Relaxed structures from a DFT study of interstitial H near the interface of SiO2 on Si(001) (model 2)

They can include metastable forms and reference structures, such as a clean host or a free molecule. Learned potentials proposed many of the starting structures, and made any amorphous part.

A periodic cell (H13O168Si334, net moment 1 μB), relaxed in HSE06:
515
Lattice="12.1738 12.1738 0 -12.1738 12.1738 0 0.0833 -0.0539 29.9199" pbc="T T T"
H -0.065 20.307 0.046
H -0.057 8.18 0.084
H 8.294 10.839 0.12
Si -3.107 6.958 0.23
Si -3.142 19.176 0.248
Si -5.146 10.752 0.552
Si 4.089 5.269 0.687
O -4.328 7.931 0.688
O 7.871 8.072 0.654
Si 4.101 17.421 0.68
Si 6.159 10.529 0.788
Si -11.157 12.599 0.832
Si 0.936 12.574 0.84
O -3.558 5.58 0.946
O -3.67 17.865 1.037
Si -2.139 3.016 1.091
O 3.876 6.815 1.1
Si -1.018 7.765 1.119
H 3.506 13.48 1.061
Si -2.141 15.223 1.105
O 3.849 18.966 1.078
Si -1.019 19.924 1.1
Si 0.001 4.097 1.225
O -10.056 11.443 1.172
O 2.043 11.429 1.2
H -8.642 13.416 1.167
Si 4.904 13.955 1.239
Si 0.011 16.277 1.238
Si -1.27 11.655 1.284
Si 11.032 11.656 1.287
Si -7.254 13.938 1.252
O 2.987 21.27 1.914
Si -4.866 8.846 1.956
Si 7.242 8.834 1.982
O 2.962 9.099 1.958
Si -6.023 12.225 2.232
Si 1.138 2.352 2.303
Si -3.444 4.598 2.251
Si 5.995 12.236 2.333
Si 1.121 14.51 2.309
Si -3.466 16.802 2.261
Si 9.91 13.307 2.447
Si -7.441 15.944 2.383
Si 4.731 15.944 2.389
Si 3.533 19.818 2.433
Si -0.134 6.066 2.48
Si 3.53 7.649 2.459
Si -1.198 9.664 2.492
Si -9.641 10.562 2.482
Si 2.487 10.565 2.511
Si -2.263 13.35 2.493
Si -0.133 18.245 2.483
Si -1.173 21.826 2.471
Si -6.591 7.999 3.518
Si 6.733 16.447 3.548
Si 5.572 7.966 3.564
Si -3.157 9.191 3.638
Si 9.015 9.211 3.609
Si -7.809 11.494 3.64
Si 7.911 12.81 3.613
Si -5.449 16.443 3.566
Si 2.955 3.013 3.692
Si 1.778 6.668 3.725
Si 4.262 11.52 3.737
Si -4.245 12.837 3.652
Si 2.944 15.181 3.693
Si 1.783 18.852 3.72
Si -1.909 5.459 3.838
Si -1.908 17.635 3.841
Si 0.637 22.396 3.836
Si -0.545 1.806 3.855
Si 0.608 10.221 3.862
Si -0.536 13.992 3.888
Si -6.049 6.125 4.906
Si 6.111 6.105 4.943
Si -7.235 9.708 5.033
Si -3.691 10.995 5.033
Si 8.479 10.997 5.024
Si -8.501 13.34 4.983
Si 3.623 13.367 5.05
Si -4.876 14.646 5.008
Si 7.302 14.635 4.979
Si -2.554 19.539 5.038
Si 2.38 4.833 5.069
Si -2.546 7.352 5.056
Si 4.923 9.704 5.051
Si 0.028 12.113 5.149
Si 2.378 17.013 5.061
Si 0.036 24.282 5.123
Si -1.212 3.645 5.156
Si 1.206 8.423 5.187
Si -1.21 15.832 5.172
Si 1.215 20.606 5.18
Si 4.273 5.466 6.337
Si 4.283 17.652 6.312
Si -4.327 6.701 6.413
Si -0.687 7.883 6.446
Si -9.076 9.092 6.411
Si 3.086 9.086 6.425
Si -5.475 10.357 6.419
Si 6.696 10.36 6.417
Si -1.853 11.54 6.419
Si 10.326 11.541 6.402
Si -10.292 12.738 6.414
Si -6.697 14.001 6.363
Si 5.482 14.008 6.36
Si -3.071 15.208 6.436
Si 9.099 15.199 6.421
Si -4.322 18.879 6.416
Si -0.689 20.066 6.431
Si 0.602 4.261 6.491
Si 1.85 12.752 6.465
Si 0.607 16.448 6.499
Si -6.088 12.183 7.746
Si 6.087 12.188 7.744
Si -7.303 15.824 7.733
Si 4.879 15.837 7.721
Si 3.674 19.443 7.747
Si 1.242 2.393 7.774
Si -3.681 4.866 7.762
Si -0.044 6.081 7.821
Si 3.666 7.265 7.762
Si -4.9 8.527 7.776
Si 7.272 8.531 7.775
Si -1.245 9.727 7.789
Si -9.701 10.921 7.771
Si 2.468 10.919 7.787
Si -2.446 13.369 7.771
Si 9.73 13.366 7.76
Si 1.224 14.585 7.802
Si -3.677 17.049 7.771
Si -0.044 18.27 7.818
Si -1.247 21.905 7.78
Si -0.598 1.773 9.116
Si 3.057 3.03 9.123
Si 1.819 6.708 9.127
Si -6.717 7.914 9.133
Si 5.456 7.916 9.136
Si -3.072 9.116 9.13
Si 9.101 9.12 9.126
Si 0.61 10.329 9.122
Si -7.893 11.57 9.12
Si 4.284 11.572 9.122
Si -4.263 12.756 9.115
Si 7.915 12.756 9.11
Si -0.609 13.956 9.136
Si 3.063 15.213 9.119
Si -5.492 16.423 9.128
Si 6.683 16.424 9.127
Si 1.825 18.889 9.118
Si 0.613 22.505 9.109
Si -1.865 5.454 9.154
Si -1.861 17.636 9.159
Si -1.236 3.594 10.459
Si 2.434 4.869 10.456
Si -6.079 6.099 10.475
Si 6.094 6.099 10.475
Si -2.453 7.311 10.489
Si 1.217 8.531 10.508
Si -7.311 9.755 10.485
Si 4.864 9.758 10.488
Si -3.653 10.944 10.489
Si 8.52 10.945 10.488
Si 0.012 12.132 10.512
Si -8.514 13.372 10.493
Si 3.662 13.377 10.492
Si -4.891 14.563 10.464
Si 7.283 14.561 10.461
Si -1.241 15.777 10.471
Si 2.437 17.05 10.452
Si -2.453 19.492 10.489
Si 1.22 20.71 10.501
Si 0.014 24.304 10.505
Si 0.594 4.246 11.782
Si 4.268 5.481 11.809
Si -4.268 6.727 11.848
Si -5.485 10.367 11.833
Si 6.689 10.369 11.836
Si -3.065 15.133 11.812
Si 9.113 15.128 11.805
Si 0.598 16.424 11.781
Si 4.269 17.655 11.81
Si -4.268 18.904 11.848
Si -0.633 20.112 11.847
Si -0.635 7.934 11.85
Si -9.136 9.186 11.859
Si 3.038 9.187 11.86
Si -1.816 11.499 11.867
Si 10.359 11.498 11.863
Si -10.323 12.734 11.869
Si 1.854 12.738 11.87
Si -6.695 13.962 11.86
Si 5.482 13.962 11.862
Si 1.243 2.438 13.126
Si -3.676 4.818 13.079
Si -0.055 6.066 13.121
Si 3.685 7.336 13.129
Si 1.245 14.615 13.126
Si -3.678 16.998 13.082
Si -0.054 18.244 13.119
Si 3.684 19.509 13.129
Si -4.827 8.601 13.206
Si 7.346 8.602 13.208
Si -2.467 13.306 13.201
Si 9.707 13.303 13.198
Si -7.274 15.83 13.161
Si 4.902 15.83 13.163
Si -1.195 9.719 13.315
Si -9.748 10.941 13.339
Si 2.427 10.943 13.341
Si -6.146 12.123 13.252
Si 6.029 12.124 13.258
Si -1.195 21.893 13.314
Si -0.58 1.787 14.431
Si -1.906 5.415 14.449
Si 1.798 6.739 14.361
Si -0.578 13.966 14.432
Si -1.904 17.594 14.449
Si 1.798 18.913 14.364
Si 3.079 3.036 14.477
Si -6.659 7.958 14.493
Si 5.514 7.96 14.496
Si 3.079 15.21 14.48
Si -5.437 16.438 14.513
Si 6.742 16.432 14.514
Si -4.307 12.687 14.581
Si 7.87 12.683 14.585
Si -3.042 9.163 14.685
Si 9.132 9.164 14.688
Si -7.91 11.496 14.737
Si 4.262 11.498 14.742
Si 0.598 10.344 14.757
Si 0.599 22.516 14.756
Si 2.546 4.982 15.662
Si 2.543 17.155 15.666
Si -1.204 3.588 15.758
Si -5.818 6.201 15.787
Si -2.775 7.108 15.843
Si -4.778 14.612 15.829
Si 7.4 14.606 15.836
Si -1.203 15.767 15.759
Si -5.82 18.377 15.792
Si -2.775 19.283 15.845
Si -8.511 13.457 15.937
Si 3.66 13.46 15.945
Si -0.023 0.143 15.997
Si 1.158 8.344 15.958
Si -0.022 12.321 15.999
Si 1.157 20.517 15.96
Si -7.316 9.563 16.099
Si 4.857 9.565 16.103
Si -3.688 10.981 16.134
Si 8.487 10.979 16.142
O -4.306 6.653 16.406
O -4.306 18.827 16.408
Si 0.614 4.478 16.914
Si 0.611 16.654 16.924
Si 4.225 6.034 16.997
Si 4.228 18.206 16.992
Si -0.692 7.277 17.1
Si -0.693 19.454 17.106
Si -2.075 12.45 17.212
Si 10.107 12.438 17.225
Si -6.614 14.162 17.17
Si 5.561 14.159 17.177
Si -2.829 14.772 17.159
Si 9.351 14.763 17.165
Si 3.209 8.215 17.273
Si -10.381 13.095 17.32
Si 1.789 13.1 17.331
Si 3.211 20.386 17.27
Si -5.426 9.96 17.519
Si 6.744 9.961 17.53
O -0.059 5.841 17.554
O -0.061 18.018 17.562
O -6.861 15.513 18.04
O 5.324 15.516 18.039
H -10.012 11.972 18.215
H 2.165 11.976 18.223
O -6.164 13.025 18.228
O 6 13.023 18.241
Si 1.467 3.011 18.482
O -0.841 8.049 18.51
Si 1.468 15.192 18.497
O -0.845 20.229 18.515
O -3.046 3.351 18.625
O -3.054 15.53 18.621
Si 4.275 4.407 18.667
Si 4.282 16.583 18.664
O 3.001 8.502 18.882
O 2.999 20.663 18.88
O 2.897 3.616 19
Si -6.15 11.611 18.99
Si 6.021 11.612 19.009
O 2.907 15.789 18.995
O -2.212 10.165 19.127
O 9.949 10.156 19.161
Si -4.89 8.409 19.337
Si 7.285 8.404 19.343
O -3.337 7.875 19.413
Si -1.668 11.666 19.366
Si 10.511 11.653 19.384
O -3.338 20.037 19.428
O -5.906 7.135 19.491
O 6.262 7.134 19.486
Si -1.916 8.644 19.529
Si -1.916 20.807 19.548
O -7.637 11.36 19.59
O 4.545 11.373 19.639
O 0.492 2.947 19.772
O -0.097 11.736 19.813
O 0.515 15.149 19.806
O -0.096 23.871 19.843
O 4.887 4.94 20.064
O 4.89 17.117 20.062
O -5.104 11.702 20.227
O 7.082 11.698 20.233
Si -3.261 15.375 20.223
Si 8.916 15.372 20.226
Si 2.948 8.316 20.491
H -5.116 9.23 20.547
O 7.907 14.148 20.505
O -4.269 14.151 20.503
Si 2.952 20.486 20.49
Si 5.393 6.361 20.634
H 7.056 9.222 20.555
O -2.523 12.23 20.621
O 9.66 12.238 20.632
Si 5.398 18.535 20.637
O -9.826 12.194 20.785
O 2.344 12.189 20.813
O -1.842 2.871 20.921
O 1.453 7.903 20.943
Si -8.502 11.261 20.945
O -1.841 15.043 20.908
O 1.46 20.068 20.95
O -3.903 4.491 20.964
O 4.082 7.257 20.983
O -1.188 8.658 20.958
Si 3.669 11.26 20.985
Si -4.046 12.632 21.003
Si 8.135 12.633 21.01
O -3.902 16.668 20.965
O 4.09 19.434 20.988
O -1.181 20.809 20.974
Si 0.759 12.115 21.147
Si -0.262 2.757 21.175
O -8.918 9.728 21.185
O 3.255 9.724 21.201
Si -11.401 12.111 21.158
Si -0.265 14.936 21.192
O 0.201 1.323 21.749
Si 0.03 7.909 21.713
Si 0.044 20.077 21.735
O -0.455 6.375 21.8
O 0.194 13.496 21.755
O -5.841 5.983 21.913
O -5.84 18.166 21.908
O -0.436 18.546 21.855
O 0.603 10.966 22.24
O -7.587 11.711 22.188
O 0.117 3.854 22.276
O 4.562 11.691 22.252
O 0.085 16.016 22.32
Si -4.803 16.97 22.291
Si 7.364 16.953 22.289
O 0.661 23.164 22.287
H -4.227 12.492 22.449
H 7.953 12.491 22.455
O -5.56 15.605 22.746
O 6.604 15.583 22.727
Si -0.16 5.285 22.938
Si -0.153 17.451 22.992
O 0.108 8.636 23.167
O 0.144 20.819 23.18
Si 0.021 10.216 23.526
O -3.906 5.206 23.571
O -3.89 17.415 23.56
Si 0.065 22.395 23.555
O 1.165 5.766 23.701
Si -7.543 12.174 23.727
O -7.179 13.739 23.711
O 1.191 17.903 23.738
O -1.486 10.749 23.774
O 10.717 10.747 23.766
Si 4.623 12.171 23.788
O 5.008 13.732 23.751
O -1.347 5.308 24.016
Si -6.061 14.83 24.076
Si 6.167 14.793 24.072
O -1.335 17.49 24.079
O -8.994 11.883 24.372
O 3.165 11.927 24.442
Si -2.733 4.798 24.618
O -6.441 11.39 24.592
Si -2.747 16.991 24.634
O 5.728 11.387 24.656
O -2.593 3.19 24.756
O 0.938 10.547 24.818
O -3.962 10.641 24.772
O 7.397 13.992 24.768
O -4.85 14.063 24.842
O -2.632 15.378 24.758
O 8.231 10.664 24.893
O 0.988 22.694 24.862
O 5.626 6.359 24.964
O -5.835 8.875 24.95
O 6.361 8.889 25.017
Si -2.451 11.115 25.017
Si 9.771 11.104 25.031
O -6.734 15.925 25.039
O 3.321 17.29 24.958
O 5.655 18.506 24.974
O 3.227 5.288 25.053
O 5.593 15.889 25.098
Si 1.635 5.405 25.186
O -2.523 12.732 25.206
O 9.732 12.721 25.218
Si 1.746 17.495 25.181
Si -5.44 10.391 25.341
Si 6.737 10.405 25.426
Si -3.345 14.108 25.448
Si 8.875 14.081 25.43
Si 4.74 5.112 25.497
Si -9.747 10.98 25.468
Si 2.362 10.972 25.458
Si 4.814 17.227 25.496
O 0.991 3.967 25.604
O 1.06 16.086 25.621
O 3.227 9.647 25.792
Si -6.093 7.596 25.882
Si 6.035 7.6 25.912
O -8.866 9.689 25.888
O -2.963 5.476 26.074
O -3.012 17.665 26.087
O 1.181 6.601 26.179
O -1.865 10.223 26.226
O 1.439 18.708 26.208
O -1.752 22.353 26.183
O -9.22 14.685 26.546
O -4.76 7.269 26.729
O 2.94 14.553 26.664
O 0.509 1.557 26.84
Si 1.412 2.922 26.772
O 7.328 7.235 26.805
O -9.915 11.814 26.839
O 0.471 13.698 26.848
Si 1.409 15.039 26.811
O -7.286 7.9 26.922
O 4.8 7.903 26.905
O 2.132 11.702 26.875
O -5.509 10.559 26.968
O -3.402 14.395 27.033
O 8.754 14.373 27.012
O 4.757 5.154 27.111
O 6.618 10.559 27.057
O 4.762 17.279 27.111
Si 3.643 8.971 27.209
H -8.521 14.81 27.194
Si -3.869 6.047 27.288
Si -8.411 8.985 27.283
H 3.649 14.809 27.257
Si -3.919 18.195 27.319
O -0.035 20.618 27.377
O -0.22 8.491 27.494
Si -0.875 22.006 27.477
Si 1.017 7.412 27.569
Si -1.074 9.881 27.579
Si 1.189 19.544 27.566
Si -11.166 12.406 27.66
Si 0.914 12.366 27.693
O -4.867 16.964 27.802
O 7.33 17.023 27.791
O 0.001 23.329 27.79
O 2.36 8.264 27.877
O -0.168 11.187 27.887
O 2.494 20.425 27.952
O -6.764 15.089 28.112
O 5.543 15.08 28.138
O 1.171 3.7 28.151
O 4.271 10.075 28.21
O 1.135 15.845 28.168
Si -6.41 16.677 28.171
Si 5.806 16.681 28.177
O -7.734 10.045 28.313
O -6.676 12.467 28.29
O 5.378 12.471 28.307
Si -6.331 10.872 28.358
Si 5.675 10.871 28.374
O 9.552 12.355 28.435
O -3.004 6.609 28.541
O -2.886 12.346 28.535
Si 8.93 13.847 28.514
Si -3.305 13.907 28.552
O -3.051 18.754 28.573
O 0.861 6.272 28.725
O 0.944 18.431 28.728
O -1.94 21.923 28.701
O -2.199 9.803 28.765
Si -6.32 13.845 29.065
Si 5.903 13.801 29.075
O -10.829 12.894 29.171
O 1.291 12.872 29.187
Si 1.285 4.799 29.306
O 7.507 13.733 29.264
O -4.728 13.998 29.303
Si 1.312 16.944 29.315
O -2.365 2.696 29.402
O -2.322 14.85 29.418
Si 9.727 11.103 29.473
Si -2.786 11.105 29.607
O -6.715 17.307 29.616
O 5.478 17.31 29.618
O 2.843 4.772 29.795
O 2.877 16.875 29.778
